Relaxed point defects in S3Sr4Sb2Mg2 (P-3m1)

Each is one defect in a periodic cell, named by the atoms that it adds and removes. Nearby atoms may have rearranged, and its site needn't be the most stable one. Unless it was free, the lattice is the bulk crystal's, which may come from another functional.

Sr in place of one S atom (Mg14S20Sb14Sr29, charge +3, atomic moments summing to 0.2 μB), relaxed in r2SCAN+rVV10:
77
Lattice="8.9626 7.7619 0 -2.2407 11.6428 0 0 0 18.0173" pbc="T T T"
S 2.246 3.854 0.001
S -2.216 11.659 -0.001
Sr -0.105 2.65 1.512
Sr 2.261 6.477 1.525
Sr 6.708 6.483 1.521
Sr -0.003 10.226 1.515
Sr 4.477 10.331 1.53
Sr 2.35 14.289 1.514
Sr 6.72 14.231 1.561
S 0.009 5.221 3.247
S 4.503 5.206 3.276
S 2.253 9.026 3.279
S 6.688 9.054 3.278
S 4.511 12.906 3.256
S 6.678 16.805 3.254
Sr -0.063 7.824 4.91
Sr 6.807 11.667 4.907
Sr 4.45 15.434 4.912
Sr 2.233 4.529 5.008
Sr 8.402 7.43 5.019
Sr 4.477 7.766 4.958
Sr 2.804 11.321 5.026
Sr 0.006 12.932 4.984
Sb 0.079 2.553 6.935
Sb -0.009 10.422 6.94
Sb 2.175 14.166 6.941
Sb 6.725 14.238 7.005
Sb 6.566 6.325 7.162
Sb 2.192 6.66 7.162
Sb 4.691 10.3 7.158
Mg -0.011 5.182 8.031
Mg 4.504 12.946 8.032
Mg 6.715 16.806 8.033
Mg 4.306 5.106 8.108
Mg 6.868 8.93 8.11
Mg 2.291 9.228 8.107
Mg 0.002 12.926 8.225
Mg 6.725 14.237 9.941
Mg 0.014 2.609 10.03
Mg 6.661 6.401 10.048
Mg 2.208 6.548 10.049
Mg -0.023 10.345 10.027
Mg 4.571 10.345 10.048
Mg 2.251 14.203 10.031
Sb -0.008 5.181 10.918
Sb 4.501 12.948 10.918
Sb 6.718 16.81 10.92
Sb 4.414 5.141 10.964
Sb 6.783 9.01 10.964
Sb 2.259 9.129 10.961
Sb 0.001 12.931 10.984
Sr -0.001 7.769 13.027
Sr 4.484 7.76 13.03
Sr 6.735 11.644 13.03
Sr 4.48 15.515 13.03
Sr 2.212 3.878 13.07
Sr -2.223 11.617 13.071
Sr 2.262 11.667 13.068
S -0.005 2.579 14.674
S 2.236 6.473 14.657
S 6.721 6.46 14.658
S 0.012 10.347 14.672
S 4.493 10.35 14.657
S 2.237 14.238 14.674
S 6.725 14.231 14.655
Sr 0.003 5.17 16.282
Sr 4.474 5.177 16.28
Sr 6.725 9.047 16.284
Sr 2.249 9.06 16.278
Sr 0.001 12.936 16.324
Sr 4.479 12.938 16.281
Sr 6.728 16.82 16.285
S 0.002 7.744 17.947
S 4.48 7.764 17.934
S 6.705 11.653 17.949
S 4.496 15.533 17.945
S 2.216 11.652 18.015

Sr in place of one S atom (Mg14S20Sb14Sr29, charge +1, atomic moments summing to 0.3 μB), relaxed in r2SCAN+rVV10:
77
Lattice="8.9626 7.7619 0 -2.2407 11.6428 0 0 0 18.0173" pbc="T T T"
S 2.227 11.642 0.001
Sr -0.066 2.635 1.59
Sr 2.263 6.484 1.553
Sr 6.702 6.469 1.551
Sr -0.013 10.268 1.627
Sr 4.5 10.318 1.552
Sr 6.724 14.222 1.577
Sr 2.312 14.265 1.624
S 4.607 12.866 3.249
S 6.606 16.721 3.25
S 0.007 5.282 3.261
S 4.53 5.277 3.267
S 2.312 8.967 3.267
S 6.664 9.043 3.279
Sr -0.048 7.864 4.907
Sr 2.715 11.366 4.933
Sr 6.826 11.646 4.915
Sr -0.016 12.943 4.897
Sr 4.404 15.413 4.904
Sr 2.263 4.452 4.966
Sr 8.488 7.433 4.965
Sr 4.491 7.768 4.964
Sb 0.066 2.559 6.982
Sb -0.01 10.419 6.992
Sb 2.172 14.176 6.996
Sb 6.727 14.24 7.009
Sb 6.599 6.34 7.143
Sb 2.203 6.632 7.141
Sb 4.645 10.325 7.127
Mg -0.003 5.178 8.013
Mg 4.493 12.955 8.012
Mg 6.728 16.811 8.024
Mg 4.339 5.113 8.085
Mg 6.835 8.955 8.068
Mg 2.278 9.208 8.072
Mg -0.004 12.931 8.197
Mg 6.723 14.236 9.932
Mg 0.009 2.606 9.989
Mg 6.672 6.414 10.019
Mg 2.213 6.54 10.019
Mg -0.024 10.355 9.993
Mg 4.554 10.351 10.01
Mg 2.237 14.211 9.995
Sb -0.007 5.182 10.922
Sb 4.493 12.951 10.922
Sb 6.719 16.811 10.929
Sb 4.426 5.153 10.965
Sb 6.766 9.022 10.955
Sb 2.254 9.118 10.954
Sb -0.005 12.937 10.994
Sr -0.001 7.769 13.024
Sr 4.483 7.765 13.031
Sr 6.728 11.645 13.026
Sr 4.481 15.519 13.028
Sr 2.217 3.883 13.057
Sr -2.232 11.624 13.057
Sr 2.256 11.663 13.051
S 0 2.584 14.672
S 2.233 6.475 14.661
S 6.722 6.459 14.662
S 0.005 10.351 14.67
S 4.487 10.355 14.661
S 2.237 14.23 14.67
S 6.723 14.23 14.664
Sr 0.003 5.173 16.319
Sr 4.475 5.162 16.31
Sr 2.234 9.069 16.314
Sr 6.733 9.052 16.305
Sr 4.471 12.939 16.325
Sr 6.729 16.82 16.326
Sr 0.005 12.932 16.358
S 4.484 7.761 17.919
S 6.717 11.639 17.949
S 0.011 0.009 18.005
S 2.246 3.867 18.002
S 0.005 7.756 17.962
S 4.483 15.525 17.955

Sr in place of one Sb atom (Mg14S21Sb13Sr29, charge +1), loosely relaxed in r2SCAN+rVV10:
77
Lattice="8.9626 7.7619 0 -2.2407 11.6428 0 0 0 18.0173" pbc="T T T"
S 2.214 3.916 0
S 4.496 7.775 0.029
S 8.961 7.76 0.034
S 6.703 11.622 0.03
Sr 6.718 14.264 1.502
Sr 6.731 6.456 1.617
Sr 0.062 10.325 1.57
Sr 4.435 10.345 1.601
Sr 2.182 14.292 1.57
Sr 0.014 2.59 1.653
Sr 2.255 6.487 1.653
S 4.298 13.081 3.17
S 4.537 5.226 3.316
S 2.276 9.078 3.334
S 0.017 12.942 3.274
S 6.769 16.672 3.251
S -0.008 5.119 3.384
S 6.848 9.165 3.503
Sr 6.37 12.04 4.583
Sr -1.96 11.304 4.74
Sr 2.386 3.895 4.957
Sr 0.1 7.722 5.015
Sr 4.521 7.773 5.01
Sr 2.236 11.693 4.996
Sr 4.484 15.588 5.01
Sr 7.97 10.059 6.228
Sb 2.291 6.429 7.1
Sb 6.97 6.64 7.085
Sb 0.074 10.446 7.08
Sb 4.67 10.364 7.065
Sb 6.93 14.055 7.078
Sb 2.333 14.273 7.064
Mg -0.279 13.297 7.828
Mg 4.646 5.256 8.033
Mg 2.319 9.081 8.046
Mg 4.55 12.967 8.07
Mg 6.879 16.733 8.055
Mg 0.226 4.828 8.155
Mg 6.495 8.922 8.601
Mg 2.193 14.217 9.944
Mg -0.227 2.505 9.974
Mg 2.251 6.464 10.009
Mg 0.028 10.445 9.958
Mg 6.819 14.162 10.001
Mg 6.81 6.408 10.152
Mg 4.456 10.408 10.156
Sb 4.504 5.162 10.947
Sb -0.076 12.996 10.889
Sb 0.046 5.116 11.025
Sb 2.217 9.06 10.953
Sb 4.49 12.997 10.966
Sb 6.819 16.772 10.955
Sb 6.62 8.987 11.298
Sr 2.248 3.847 13.043
Sr 2.211 11.673 13.018
Sr 0.016 7.736 13.07
Sr 4.387 7.706 13.131
Sr -2.195 11.631 13.067
Sr 6.72 11.673 13.101
Sr 4.492 15.542 13.058
S 0.006 2.58 14.734
S 2.219 6.446 14.745
S 6.722 6.448 14.733
S 0.01 10.349 14.714
S 4.44 10.366 14.728
S 2.238 14.233 14.714
S 6.719 14.243 14.731
Sr 4.478 5.176 16.345
Sr 6.72 9.049 16.331
Sr 2.239 9.061 16.339
Sr 4.462 12.94 16.339
Sr 6.72 16.834 16.341
Sr -0.008 5.164 16.353
Sr -0.009 12.94 16.355
S 0.023 7.756 18.013
S 2.242 11.644 18.008
S 4.468 15.559 17.993

Sr in place of one Sb atom (Mg14S21Sb13Sr29, charge +3), loosely relaxed in r2SCAN+rVV10:
77
Lattice="8.9626 7.7619 0 -2.2407 11.6428 0 0 0 18.0173" pbc="T T T"
S 2.223 3.92 0.028
S 0.016 7.729 0.023
S 4.504 7.789 0.022
S -2.2 11.642 0.029
S 2.207 11.649 0.02
S 6.7 11.606 0.03
Sr 6.787 6.457 1.521
Sr 6.684 14.179 1.52
Sr 2.217 14.288 1.525
Sr 0.001 2.588 1.597
Sr 2.29 6.524 1.595
Sr 0.026 10.283 1.592
Sr 4.409 10.363 1.593
S 4.679 5.32 3.222
S 4.258 13.029 3.23
S 6.75 16.576 3.222
S 2.241 9.059 3.346
S -0.01 4.953 3.573
S 6.912 9.165 3.578
S -0.186 13.047 3.577
Sr 2.721 4.182 4.799
Sr 6.219 11.901 4.807
Sr 6.737 18.839 4.802
Sr 0.04 7.666 5.001
Sr 4.536 7.838 5.007
Sr 2.141 11.656 5.018
Sr 4.485 15.524 5.006
Sr 0.002 2.585 5.433
Sb 2.181 6.391 7.092
Sb 6.806 6.554 7.092
Sb 4.559 10.323 7.096
Sb -0.051 10.421 7.088
Sb 6.76 14.12 7.09
Sb 2.145 14.285 7.087
Mg 4.521 5.252 8.096
Mg 2.224 9.052 8.062
Mg 4.416 12.934 8.091
Mg 6.743 16.755 8.101
Mg 0.001 4.954 8.168
Mg 6.911 9.168 8.171
Mg -0.17 13.045 8.167
Mg 2.231 6.461 10.022
Mg 6.752 6.481 10.032
Mg 4.481 10.344 10.02
Mg -0.01 10.351 10.02
Mg 6.709 14.201 10.028
Mg 2.229 14.265 10.026
Mg 0.004 2.588 10.155
Sb 2.237 9.053 10.94
Sb 0 5.179 11.003
Sb 4.496 5.2 10.965
Sb 6.721 9.059 11.003
Sb 0.015 12.932 10.991
Sb 4.459 12.933 10.962
Sb 6.731 16.796 10.969
Sr 2.26 3.891 13.068
Sr 0.008 7.775 13.061
Sr 4.467 7.763 13.062
Sr -2.237 11.627 13.072
Sr 2.254 11.627 13.06
Sr 6.707 11.655 13.075
Sr 4.479 15.522 13.055
S 0.003 2.589 14.701
S 2.24 6.471 14.707
S 6.725 6.471 14.703
S 0.005 10.349 14.704
S 4.478 10.347 14.706
S 2.236 14.227 14.703
S 6.724 14.23 14.705
Sr -0.002 5.169 16.329
Sr 4.486 5.186 16.313
Sr 2.24 9.056 16.314
Sr 6.73 9.059 16.326
Sr -0.006 12.94 16.329
Sr 4.472 12.934 16.316
Sr 6.732 16.811 16.317
S 4.48 15.522 17.983

Sr in place of one Sb atom (Mg14S21Sb13Sr29, charge +2, atomic moments summing to 0.2 μB), relaxed in r2SCAN+rVV10:
77
Lattice="8.9626 7.7619 0 -2.2407 11.6428 0 0 0 18.0173" pbc="T T T"
Sr 0.049 2.624 1.579
Sr 2.283 6.487 1.61
Sr 6.735 6.467 1.602
Sr 0.057 10.359 1.578
Sr 4.504 10.363 1.593
Sr 2.278 14.259 1.603
Sr 6.766 14.262 1.581
S 0.042 12.959 3.248
S 0.045 5.224 3.276
S 4.507 5.165 3.324
S 2.265 9.068 3.31
S 6.725 9.069 3.289
S 4.492 12.952 3.279
S 6.744 16.793 3.279
Sr -2.204 11.608 4.679
Sr 6.73 11.713 4.728
Sr 2.228 3.874 4.892
Sr 4.494 7.743 4.895
Sr 0.015 7.813 4.916
Sr 2.236 11.643 4.887
Sr 4.523 15.481 4.938
Sb 6.765 6.465 7.046
Sb -0.184 10.651 7.042
Sb 2.218 14.161 7.009
Sb 2.234 6.514 7.101
Sb 4.492 10.284 7.081
Sb 6.944 14.035 7.073
Sr 7.501 9.454 7.706
Mg 4.519 5.062 7.893
Mg 2.026 9.233 7.926
Mg 4.542 12.972 8.014
Mg 6.81 16.708 8.005
Mg 1.989 1.744 8.113
Mg 0.252 4.715 8.09
Mg 4.619 7.865 8.898
Mg 0.031 10.507 9.934
Mg 6.87 14.196 9.947
Mg 2.29 14.285 9.934
Mg 6.977 6.418 9.973
Mg 2.134 6.467 9.992
Mg 4.557 10.577 10.016
Mg 0.161 2.657 10.357
Sb 4.554 5.313 10.804
Sb 2.342 9.106 10.816
Sb 6.749 9.06 10.887
Sb 6.899 16.79 10.943
Sb 4.553 13.087 10.956
Sb 0.045 5.224 11.133
Sb 0.159 12.981 11.078
Sr 2.346 3.937 13.108
Sr 0.099 7.82 13.107
Sr 4.545 7.807 13.061
Sr -2.163 11.656 13.069
Sr 2.352 11.681 13.088
Sr 6.754 11.679 13.102
Sr 4.562 15.603 13.055
S 0.054 2.609 14.68
S 2.335 6.523 14.686
S 6.779 6.512 14.666
S 0.076 10.384 14.686
S 4.54 10.369 14.686
S 2.335 14.283 14.682
S 6.773 14.279 14.687
Sr 0.055 5.203 16.332
Sr 4.544 5.208 16.349
Sr 0.059 12.971 16.336
Sr 6.775 16.85 16.347
Sr 2.304 9.084 16.356
Sr 6.784 9.08 16.352
Sr 4.538 12.981 16.351
S 2.29 3.912 17.982
S 0.052 7.785 17.983
S 4.53 7.782 18.002
S -2.196 11.662 18.006
S 2.289 11.671 17.989
S 6.767 11.67 17.995
S 4.527 15.554 17.996

Mg in place of one S atom (Mg15S20Sb14Sr28, charge +2), relaxed in r2SCAN+rVV10:
77
Lattice="8.9626 7.7619 0 -2.2407 11.6428 0 0 0 18.0173" pbc="T T T"
S 2.244 3.844 0.031
S -2.207 11.662 0.03
S 2.209 11.658 0.033
Sr 4.486 10.329 1.549
Sr -0.065 2.63 1.611
Sr 2.258 6.479 1.554
Sr 6.708 6.48 1.558
Sr -0.005 10.271 1.623
Sr 6.725 14.234 1.572
Sr 2.313 14.269 1.615
S -0.01 5.234 3.259
S 4.515 5.217 3.271
S 2.264 9.007 3.27
S 6.668 9.067 3.274
S 4.543 12.916 3.261
S 6.675 16.778 3.262
Sr 2.241 4.359 4.941
Sr 8.538 7.523 4.945
Sr -0.047 7.813 4.927
Sr 2.668 11.4 4.948
Sr 6.793 11.658 4.931
Sr 4.459 15.462 4.929
Sr 4.478 7.761 4.955
Mg 0.006 12.926 5.222
Sb 0.091 2.534 6.934
Sb -0.004 10.447 6.927
Sb 2.154 14.167 6.926
Sb 6.722 14.231 7.014
Sb 6.604 6.35 7.114
Sb 2.194 6.614 7.108
Sb 4.642 10.311 7.113
Mg 0 5.158 8.002
Mg 4.477 12.939 8.002
Mg 6.731 16.823 8
Mg 4.336 5.114 8.055
Mg 6.842 8.954 8.059
Mg 2.274 9.198 8.05
Mg 0.003 12.93 8.216
Mg 6.72 14.232 9.929
Mg 0.017 2.596 9.995
Mg 6.673 6.411 10.002
Mg 2.209 6.534 9.999
Mg 4.555 10.345 10.001
Mg -0.014 10.357 9.992
Mg 2.237 14.209 9.993
Sb -0.007 5.176 10.907
Sb 4.423 5.15 10.936
Sb 6.77 9.017 10.94
Sb 2.256 9.114 10.932
Sb 4.487 12.944 10.904
Sb 6.725 16.812 10.903
Sb 0.002 12.933 10.995
Sr 2.223 3.888 13.049
Sr 0.003 7.769 13.017
Sr 4.481 7.758 13.017
Sr -2.234 11.618 13.049
Sr 6.726 11.644 13.016
Sr 4.481 15.521 13.017
Sr 2.265 11.656 13.051
S 0.001 2.584 14.671
S 2.235 6.472 14.669
S 6.722 6.463 14.672
S 4.493 10.349 14.668
S 0.005 10.353 14.672
S 2.238 14.232 14.672
S 6.725 14.229 14.661
Sr 0.001 5.171 16.317
Sr 4.473 5.162 16.302
Sr 2.237 9.068 16.301
Sr 6.736 9.057 16.309
Sr 0.003 12.937 16.349
Sr 4.477 12.94 16.312
Sr 6.733 16.818 16.314
S 4.482 7.76 17.939
S 0.008 7.774 17.98
S 6.728 11.64 17.98
S 4.473 15.525 17.978

Mg in place of one Sb atom (Mg15S21Sb13Sr28, charge +1), relaxed in r2SCAN+rVV10:
77
Lattice="8.9626 7.7619 0 -2.2407 11.6428 0 0 0 18.0173" pbc="T T T"
Sr -0.001 2.587 1.629
Sr 2.241 6.499 1.605
Sr 6.708 6.455 1.596
Sr 0.027 10.335 1.605
Sr 4.456 10.337 1.605
Sr 2.262 14.22 1.599
Sr 6.716 14.245 1.597
S -0.004 5.234 3.234
S 6.668 9.022 3.234
S 0.055 12.909 3.233
S 4.509 5.186 3.285
S 2.24 9.059 3.336
S 4.462 12.951 3.296
S 6.717 16.786 3.285
Sr 2.27 3.907 4.756
Sr 6.693 11.644 4.769
Sr 6.727 19.367 4.756
Sr 4.493 7.749 4.949
Sr -0.016 7.752 4.946
Sr 2.236 11.661 4.958
Sr 4.487 15.522 4.951
Mg 0.024 2.578 6.846
Sb 2.177 6.389 7.061
Sb 6.829 6.542 7.068
Sb 4.56 10.316 7.067
Sb -0.054 10.429 7.063
Sb 6.735 14.113 7.071
Sb 2.139 14.316 7.069
Mg 2.22 9.054 8.037
Mg 4.522 5.271 8.066
Mg 4.398 12.928 8.053
Mg 6.755 16.75 8.072
Mg -0.009 5.179 8.244
Mg 6.727 9.049 8.247
Mg 0.039 12.934 8.257
Mg 0.01 2.588 10.024
Mg 2.235 6.463 10.02
Mg 6.762 6.473 10.033
Mg -0.011 10.347 10.025
Mg 4.48 10.344 10.017
Mg 6.699 14.195 10.029
Mg 2.231 14.281 10.031
Sb 2.239 9.052 10.947
Sb 4.497 5.21 10.973
Sb 4.452 12.93 10.962
Sb 6.735 16.79 10.973
Sb 0.002 5.184 11.057
Sb 6.72 9.055 11.055
Sb 0.022 12.929 11.055
Sr 2.251 3.883 13.085
Sr 0.003 7.776 13.084
Sr 4.471 7.759 13.085
Sr -2.236 11.636 13.083
Sr 2.26 11.629 13.082
Sr 6.72 11.65 13.083
Sr 4.48 15.522 13.061
S 0.001 2.587 14.712
S 2.241 6.473 14.702
S 6.721 6.461 14.704
S 0.006 10.346 14.705
S 4.48 10.349 14.704
S 2.251 14.228 14.705
S 6.716 14.236 14.706
Sr 4.476 5.172 16.347
Sr 0.001 5.173 16.352
Sr 2.243 9.054 16.351
Sr 6.724 9.055 16.353
Sr 0.001 12.939 16.353
Sr 4.488 12.933 16.354
Sr 6.723 16.823 16.35
S 2.24 3.884 18.014
S 0.002 7.767 17.989
S 4.475 7.761 17.989
S -2.236 11.643 18.011
S 2.245 11.636 17.987
S 6.722 11.639 18.01
S 4.481 15.525 17.983

Mg in place of one Sb atom (Mg15S21Sb13Sr28, charge +3), relaxed in r2SCAN+rVV10:
77
Lattice="8.9626 7.7619 0 -2.2407 11.6428 0 0 0 18.0173" pbc="T T T"
Sr 0 2.585 1.596
Sr 2.243 6.492 1.595
Sr 6.724 6.473 1.574
Sr 0.022 10.338 1.594
Sr 4.462 10.335 1.599
Sr 2.238 14.227 1.576
Sr 6.726 14.225 1.575
S -0.011 5.135 3.34
S 4.523 5.198 3.273
S 2.239 9.056 3.319
S 6.754 9.066 3.34
S -0.026 12.957 3.342
S 4.445 12.952 3.283
S 6.726 16.775 3.274
Sr 2.353 3.962 4.773
Sr 6.602 11.687 4.792
Sr 6.73 19.274 4.787
Sr 0.002 7.729 4.9
Sr 4.502 7.774 4.903
Sr 2.216 11.653 4.909
Sr 4.489 15.523 4.886
Sb 2.248 6.424 7.028
Sb 6.823 6.482 7.035
Sb -0.058 10.34 7.027
Sb 4.491 10.353 7.033
Sb 6.682 14.144 7.034
Sb 2.192 14.344 7.028
Mg 0.067 2.597 7.242
Mg 2.218 9.05 8.042
Mg 4.534 5.269 8.084
Mg 4.39 12.938 8.064
Mg 6.743 16.739 8.09
Mg -0.005 5.501 8.18
Mg 6.478 8.911 8.172
Mg 0.335 12.75 8.179
Mg 6.795 6.43 10.019
Mg 2.297 6.48 10.01
Mg -0.032 10.285 10.011
Mg 4.432 10.388 9.998
Mg 6.636 14.19 10.014
Mg 2.252 14.336 10.012
Mg -0.004 2.591 10.34
Sb 2.235 9.054 10.946
Sb 0.032 12.919 10.934
Sb 0.004 5.213 10.951
Sb 4.519 5.228 10.983
Sb 6.687 9.047 10.95
Sb 4.423 12.939 10.967
Sb 6.736 16.763 10.985
Sr 2.284 3.902 13.098
Sr 0.012 7.78 13.108
Sr 4.461 7.765 13.105
Sr 2.254 11.624 13.103
Sr 6.682 11.672 13.101
Sr 4.48 15.519 13.108
Sr 6.718 19.36 13.098
S 0.003 2.587 14.633
S 2.24 6.468 14.69
S 6.719 6.479 14.688
S 4.483 10.347 14.689
S 0.002 10.354 14.687
S 2.23 14.22 14.687
S 6.732 14.227 14.69
Sr -0.001 5.161 16.356
Sr 4.484 5.171 16.357
Sr 2.239 9.055 16.362
Sr 6.736 9.06 16.357
Sr -0.009 12.943 16.361
Sr 4.484 12.939 16.356
Sr 6.719 16.817 16.356
S 2.24 3.891 18.008
S 0.003 7.757 17.999
S 4.483 7.766 17.996
S -2.232 11.638 18.006
S 2.24 11.642 17.998
S 6.715 11.636 18.007
S 4.482 15.521 17.998

Mg in place of one Sb atom (Mg15S21Sb13Sr28, charge -1), relaxed in r2SCAN+rVV10:
77
Lattice="8.9626 7.7619 0 -2.2407 11.6428 0 0 0 18.0173" pbc="T T T"
S 2.245 3.881 0.003
S -2.233 11.643 0.004
Sr 2.235 6.472 1.645
Sr 6.716 6.466 1.632
Sr 0.034 10.324 1.622
Sr 2.279 14.216 1.621
Sr 6.73 14.224 1.648
Sr -0.013 2.588 1.698
Sr 4.477 10.342 1.653
S 0.083 12.887 3.198
S 0.005 5.214 3.259
S 4.504 5.178 3.295
S 2.239 9.046 3.322
S 6.655 9.012 3.266
S 4.485 12.96 3.315
S 6.739 16.805 3.287
Sr 2.296 3.805 4.86
Sr -2.17 11.629 4.854
Sr -0.005 7.734 4.999
Sr 4.438 7.741 4.993
Sr 6.686 11.623 4.969
Sr 2.231 11.67 4.992
Sr 4.506 15.585 5.002
Mg 0.119 2.504 6.836
Sb 2.083 6.208 7.099
Sb 6.794 6.765 7.092
Sb 4.356 10.287 7.085
Sb 0.018 10.354 7.067
Sb 2.32 14.313 7.064
Sb 6.688 14.271 7.081
Mg 4.552 5.279 8.021
Mg 2.144 8.873 8.033
Mg 4.478 12.903 8.035
Mg 0.044 12.998 8.041
Mg 6.69 16.889 8.029
Mg 6.766 9.475 8.142
Mg -0.279 4.923 8.156
Mg 0.102 2.527 9.938
Mg 2.171 6.351 9.992
Mg 6.735 6.6 9.986
Mg 4.407 10.313 10.007
Mg 0.017 10.383 9.974
Mg 2.266 14.263 9.978
Mg 6.71 14.269 10.005
Sb 4.515 5.212 10.942
Sb -0.048 5.137 11.043
Sb 2.203 8.978 10.954
Sb 6.723 9.127 11.037
Sb 0.08 12.929 11.048
Sb 4.486 12.921 10.96
Sb 6.714 16.859 10.954
Sr 0.018 0.03 13.037
Sr 2.252 3.878 13.032
Sr -0.021 7.757 13.049
Sr 4.486 7.762 13.041
Sr 2.27 11.607 13.047
Sr 4.483 15.525 13.022
Sr 6.716 11.652 13.082
S 0.012 2.591 14.731
S 2.248 6.463 14.707
S 6.727 6.461 14.702
S 0.004 10.339 14.715
S 4.481 10.341 14.728
S 2.259 14.228 14.713
S 6.708 14.245 14.723
Sr 2.245 9.042 16.349
Sr 0.008 5.169 16.359
Sr 4.487 5.17 16.351
Sr 6.733 9.043 16.36
Sr 0.008 12.937 16.36
Sr 4.487 12.937 16.359
Sr 6.721 16.825 16.357
S 0.007 7.757 17.993
S 4.475 7.755 18.001
S 2.26 11.627 17.99
S 6.727 11.632 18.013
S 4.491 15.525 18.002

S in place of one Sb atom (Mg32S49Sb31Sr64, charge +1), relaxed in r2SCAN+rVV10:
176
Lattice="17.9253 0 0 8.9626 15.5237 0 0 0 18.0173" pbc="T T T"
S 0.001 0.002 0.003
S 4.474 0.006 0.007
S 13.454 0.005 0.007
S 2.24 3.881 0.004
S 6.717 3.882 0.003
S 11.21 3.881 0.003
S 15.687 3.881 0.003
S 4.479 7.757 0.003
S 8.963 7.762 0.006
S 13.447 7.758 0.003
S 17.925 7.752 0.007
S 6.726 11.648 0.003
S 11.201 11.649 0.003
S 15.685 11.644 -0.002
S 20.167 11.643 -0.002
Sr 17.926 2.588 1.637
Sr 4.485 2.589 1.654
Sr 8.964 2.589 1.654
Sr 13.443 2.587 1.654
Sr 6.723 6.469 1.66
Sr 11.203 6.469 1.66
Sr 15.682 6.47 1.654
Sr 20.167 6.47 1.654
Sr 8.964 10.349 1.66
Sr 17.925 10.349 1.655
Sr 22.407 10.349 1.654
Sr 13.443 10.35 1.654
Sr 11.205 14.229 1.654
Sr 15.685 14.232 1.655
Sr 20.168 14.23 1.655
Sr 24.649 14.228 1.654
S 6.718 1.298 3.323
S 11.211 1.296 3.322
S 4.461 5.164 3.333
S 8.964 5.171 3.325
S 13.464 5.162 3.333
S 15.683 9.05 3.323
S 20.165 9.049 3.323
S 6.719 9.058 3.324
S 11.207 9.058 3.324
S 13.439 12.941 3.323
S 17.926 12.937 3.316
S 22.414 12.939 3.323
S 8.964 12.96 3.333
S 2.208 1.315 3.362
S 15.721 1.313 3.362
S 17.924 5.135 3.362
Sr 4.488 -0.002 4.969
Sr 2.249 3.887 4.964
Sr 6.719 3.881 4.977
Sr 11.206 3.878 4.977
Sr 15.675 3.885 4.965
Sr 8.962 7.761 4.971
Sr 13.444 7.759 4.977
Sr 17.922 7.768 4.969
Sr 22.402 7.76 4.977
Sr 6.724 11.645 4.977
Sr 11.203 11.646 4.977
Sr 15.686 11.645 4.97
Sr 20.162 11.643 4.97
Sr 8.965 15.514 4.965
Sr 17.927 15.52 4.971
Sr 22.403 15.518 4.969
Sb 4.42 2.588 7.062
Sb 8.963 2.582 7.063
Sb 13.505 2.581 7.062
Sb 15.715 6.416 7.062
Sb 20.13 6.419 7.061
Sb 6.719 6.468 7.06
Sb 11.204 6.467 7.06
Sb 17.924 10.346 7.056
Sb 8.964 10.351 7.06
Sb 13.448 10.351 7.063
Sb 22.403 10.352 7.063
Sb 15.683 14.233 7.056
Sb 20.171 14.231 7.056
Sb 11.179 14.285 7.062
Sb 24.679 14.284 7.062
S 17.926 2.587 7.306
Mg 6.7 1.295 8.035
Mg 11.224 1.292 8.035
Mg 2.132 1.358 8.028
Mg 15.798 1.357 8.028
Mg 17.923 5.047 8.028
Mg 4.483 5.181 8.041
Mg 8.961 5.173 8.041
Mg 13.438 5.174 8.04
Mg 15.695 9.037 8.035
Mg 20.155 9.039 8.035
Mg 6.721 9.057 8.041
Mg 11.205 9.055 8.041
Mg 8.967 12.932 8.04
Mg 17.927 12.937 8.036
Mg 13.437 12.954 8.036
Mg 22.42 12.955 8.035
Mg 4.481 2.596 9.971
Mg 8.964 2.585 9.974
Mg 13.45 2.589 9.972
Mg 6.724 6.471 9.977
Mg 11.201 6.469 9.977
Mg 15.679 6.463 9.971
Mg 20.165 6.464 9.971
Mg 8.965 10.347 9.977
Mg 13.447 10.351 9.974
Mg 17.925 10.351 9.971
Mg 22.405 10.351 9.974
Mg 11.201 14.233 9.972
Mg 15.688 14.232 9.971
Mg 20.168 14.229 9.971
Mg 24.657 14.229 9.971
Mg 17.927 2.588 10.058
Sb 2.237 1.301 10.926
Sb 6.717 1.297 10.946
Sb 11.211 1.295 10.945
Sb 15.696 1.296 10.926
Sb 17.922 5.167 10.926
Sb 15.687 9.049 10.946
Sb 20.164 9.05 10.945
Sb 13.442 12.942 10.946
Sb 17.927 12.937 10.95
Sb 22.414 12.941 10.945
Sb 4.48 5.178 10.952
Sb 8.962 5.173 10.952
Sb 13.443 5.172 10.952
Sb 6.722 9.058 10.952
Sb 11.207 9.056 10.952
Sb 8.967 12.938 10.952
Sr 4.488 -0.001 13.039
Sr 8.964 0.005 13.036
Sr 13.443 -0.001 13.038
Sr 6.725 3.884 13.04
Sr 11.201 3.882 13.04
Sr 4.485 7.767 13.04
Sr 8.964 7.763 13.038
Sr 13.444 7.763 13.04
Sr 17.927 7.768 13.038
Sr 6.725 11.643 13.039
Sr 11.208 11.641 13.04
Sr 15.684 11.641 13.036
Sr 20.172 11.643 13.036
Sr 2.25 3.889 13.05
Sr 15.676 3.886 13.051
Sr 8.967 15.515 13.051
S 4.478 2.586 14.689
S 8.962 2.588 14.695
S 13.448 2.584 14.689
S 17.926 2.588 14.687
S 6.722 6.469 14.696
S 11.204 6.468 14.696
S 15.69 6.466 14.689
S 20.162 6.468 14.689
S 13.446 10.349 14.695
S 17.927 10.347 14.69
S 8.964 10.351 14.696
S 22.409 10.351 14.695
S 11.206 14.235 14.689
S 15.683 14.232 14.69
S 20.17 14.232 14.69
S 24.649 14.236 14.689
Sr 2.242 1.295 16.354
Sr 6.723 1.294 16.356
Sr 11.204 1.293 16.356
Sr 15.686 1.294 16.354
Sr 4.484 5.177 16.357
Sr 8.963 5.176 16.36
Sr 13.443 5.176 16.357
Sr 17.926 5.175 16.354
Sr 6.724 9.056 16.36
Sr 11.204 9.056 16.36
Sr 15.686 9.056 16.356
Sr 20.167 9.057 16.356
Sr 8.964 12.935 16.357
Sr 13.446 12.937 16.356
Sr 17.927 12.937 16.354
Sr 22.407 12.937 16.356
S 8.964 0.001 18.015
